Relaxed surfaces of In2Ge2O7 (C2/m)

Miller indices refer to the conventional cell with roughly a = 6.7 Å, b = 8.8 Å, c = 4.9 Å, beta = 102.5°. A slab's termination, or an adsorbate's site, needn't be the most stable one. Unless it was free, the lattice is the bulk crystal's, which may come from another functional.

A (010) slab (6 Ge, 6 In and 21 O atoms), relaxed in r2SCAN:
33
Lattice="4.9445 0 0 1.4477 6.5427 0 0 0 26.5666" pbc="T T F"
O 1.437 1.414 7.242
O 4.955 5.129 7.242
In 0 0 7.449
O 3.196 3.271 8.291
Ge 2.347 1.801 8.703
Ge 4.045 4.741 8.703
O 3.729 0.737 9.001
O 2.664 5.806 9.001
O 1.401 1.808 10.193
O 4.991 4.735 10.193
In 0 0 10.602
In 0.724 3.271 11.559
O 4.28 1.565 11.844
O 2.112 4.977 11.844
O 2.472 0 13.283
Ge 3.279 1.532 13.283
O 1.945 2.668 13.283
O 4.447 3.875 13.283
Ge 3.113 5.01 13.283
O 4.28 1.565 14.723
O 2.112 4.977 14.723
In 0.724 3.271 15.007
In 0 0 15.964
O 1.401 1.808 16.374
O 4.991 4.735 16.374
O 3.729 0.737 17.565
O 2.664 5.806 17.565
Ge 2.347 1.801 17.864
Ge 4.045 4.741 17.864
O 3.196 3.271 18.275
In 0 0 19.118
O 1.437 1.414 19.325
O 4.955 5.129 19.325

A (31-2) slab (12 Ge, 12 In and 42 O atoms), relaxed in r2SCAN with the first 24 atoms held:
66
Lattice="6.9267 0 0 0.3992 11.5209 0 0 0 24.9345" pbc="T T F"
O 1.316 9.974 10.611
O 6.815 3.294 10.747
In 6.445 5.369 11.024
O 1.626 5.89 11.165
O 4.957 1.123 11.338
Ge 2.976 4.79 11.372
O 4.918 9.113 11.573
Ge 6.461 1.915 11.774
O 4.481 5.582 11.808
O 0.885 0.816 11.981
In 2.993 1.337 12.122
O 2.622 3.411 12.399
O 1.595 8.252 12.535
In 1.224 10.326 12.812
O 3.332 10.848 12.954
O 6.663 6.081 13.127
Ge 4.682 9.748 13.16
O 6.225 2.55 13.361
Ge 1.241 6.873 13.563
O 6.187 10.54 13.596
O 2.591 5.774 13.769
In 4.699 6.295 13.911
O 4.328 8.369 14.188
O 2.901 1.689 14.324
O 3.666 4.623 7.024
O 5.49 7.17 7.317
O 1.738 2.724 7.836
In 3.619 6.395 7.939
Ge 3.289 3.375 8.188
Ge 6.81 6.603 8.236
O 1.563 7.091 8.21
O 4.697 2.265 8.292
O 3.002 10.665 8.434
In 6.802 2.797 8.652
O 6.526 4.983 8.849
O 5.707 9.948 8.954
O 6.844 0.736 9.137
In 4.425 0.287 9.175
Ge 1.814 11.356 9.491
O 3.756 7.651 9.622
O 3.373 4.42 9.674
Ge 5.171 8.677 9.929
O 6.513 7.407 9.957
O 2.627 1.05 10.098
In 1.794 7.986 10.345
In 2.423 3.677 14.59
O 1.59 10.613 14.837
Ge 5.972 2.986 15.006
O 4.631 4.256 14.978
O 0.461 4.013 15.312
O 0.844 7.244 15.261
Ge 2.403 0.307 15.443
O 4.3 10.927 15.797
In 6.719 11.376 15.759
O 5.437 1.715 15.981
O 4.617 6.681 16.085
In 4.342 8.866 16.282
O 1.215 0.999 16.5
O 6.447 9.398 16.642
O 2.654 4.573 16.725
Ge 4.334 5.06 16.699
Ge 0.928 8.288 16.747
In 0.598 5.268 16.995
O 2.479 8.939 17.098
O 5.654 4.493 17.618
O 0.551 7.04 17.91

A (001) slab (6 Ge, 6 In and 21 O atoms), relaxed in r2SCAN:
33
Lattice="5.5398 0 0 -1.4871 5.3365 0 0 0 28.8231" pbc="T T F"
O 2.004 0.358 7.938
In 0.04 3.794 8.104
O -0.52 1.896 8.186
O 1.901 2.887 8.677
Ge 0.864 1.174 8.992
O 4.014 4.721 9.283
Ge 2.795 3.662 9.987
O 1.053 1.424 10.739
O 1.491 4.362 10.941
O 3.71 2.561 11.005
In 2.719 0.831 12
In 0.035 2.844 12.004
O 4.558 1.143 13.031
O -0.131 4.701 13.007
O 1.565 2.087 13.329
Ge 0.035 0.046 13.947
O 3.084 4.06 14.412
Ge 2.08 2.739 14.876
O 0.549 0.697 15.494
O 3.096 1.641 15.792
O 0.758 3.42 15.816
In 4.935 1.954 16.823
In 0.593 5.277 16.819
O 3.944 0.223 17.818
O -0.864 3.759 17.882
O 1.061 1.361 18.085
Ge 3.373 4.459 18.836
O 2.153 3.4 19.54
Ge 1.251 1.61 19.831
O -1.274 5.234 20.146
O 2.635 0.889 20.637
In 0.588 4.327 20.719
O 0.111 2.427 20.885

A (21-1) slab (16 Ge, 16 In and 56 O atoms), relaxed in r2SCAN with the first 34 atoms held:
88
Lattice="10.1145 0 0 -4.1265 9.8506 0 0 0 25.4722" pbc="T T F"
O -2.918 8.238 10.587
Ge 3.384 5.421 10.761
O -0.095 5.661 10.778
O 2.735 7.047 10.846
O 5.134 5.345 10.882
In 0.655 7.616 11.14
In 1.838 2.323 11.467
O 7.474 4.594 11.725
O -0.242 2.892 11.761
O 2.588 4.278 11.83
Ge -0.891 4.518 11.846
O 5.411 1.701 12.02
Ge -2.528 8.734 12.194
O 4.108 8.974 12.21
O 0.949 0.51 12.279
O -0.778 8.658 12.315
In 8.984 1.079 12.572
In 6.041 5.636 12.9
O 3.961 6.205 13.193
O 1.562 7.908 13.158
O 6.791 7.591 13.262
Ge 3.312 7.831 13.279
O -0.501 5.014 13.452
Ge 5.801 2.196 13.626
O 2.322 2.436 13.643
O 7.551 2.12 13.747
O 5.152 3.823 13.711
In 3.072 4.392 14.005
In 0.129 8.949 14.332
O -0.224 1.37 14.59
O -1.951 9.518 14.626
O 5.005 1.054 14.695
Ge 1.526 1.294 14.711
O 3.702 8.327 14.885
In 4.878 2.454 7.434
O 2.744 2.608 7.367
O 5.932 4.092 7.404
O 0.783 4.833 7.448
O 4.298 0.402 7.619
O -2.304 8.626 7.839
O -0.009 1.142 7.944
In 2.053 0.737 8.133
O 2.79 8.976 8.085
Ge 1.919 3.874 8.29
Ge 1.125 8.979 8.401
In -0.636 5.609 8.668
O 7.509 6.091 8.82
O 0.254 7.557 8.934
O 5.14 7.62 8.874
Ge 6.84 7.72 8.946
O 8.542 3.616 9.117
O 3.174 4.72 9.14
Ge -0.67 2.119 9.206
O 5.581 2.373 9.437
In 6.449 4.362 9.443
O 1.038 2.893 9.538
In 3.881 8.821 9.909
O 3.084 1.199 10.206
O 1.319 9.498 10.218
O 8.668 0.979 10.332
Ge 4.812 1.272 10.502
Ge 0.099 5.442 14.97
O 6.357 5.736 15.14
O 1.826 5.515 15.266
O -0.535 7.067 15.254
In -3.098 7.744 15.563
O 3.872 3.821 15.934
In 8.576 2.353 16.029
O -0.671 4.341 16.036
O 1.737 1.995 16.332
Ge 5.581 4.595 16.266
O 6.483 3.099 16.355
Ge 4.058 8.845 16.526
O 0.53 9.008 16.538
O 5.759 8.945 16.598
O 7.515 0.623 16.652
In 5.546 1.106 16.804
Ge -0.341 7.586 17.071
Ge 2.991 2.841 17.182
In 2.857 5.977 17.34
O -2.006 7.589 17.387
O 4.919 5.573 17.528
O 3.088 7.939 17.634
O 0.612 6.313 17.853
O 4.127 1.882 18.024
In 0.032 4.261 18.038
O -1.022 2.623 18.068
O 2.166 4.107 18.105
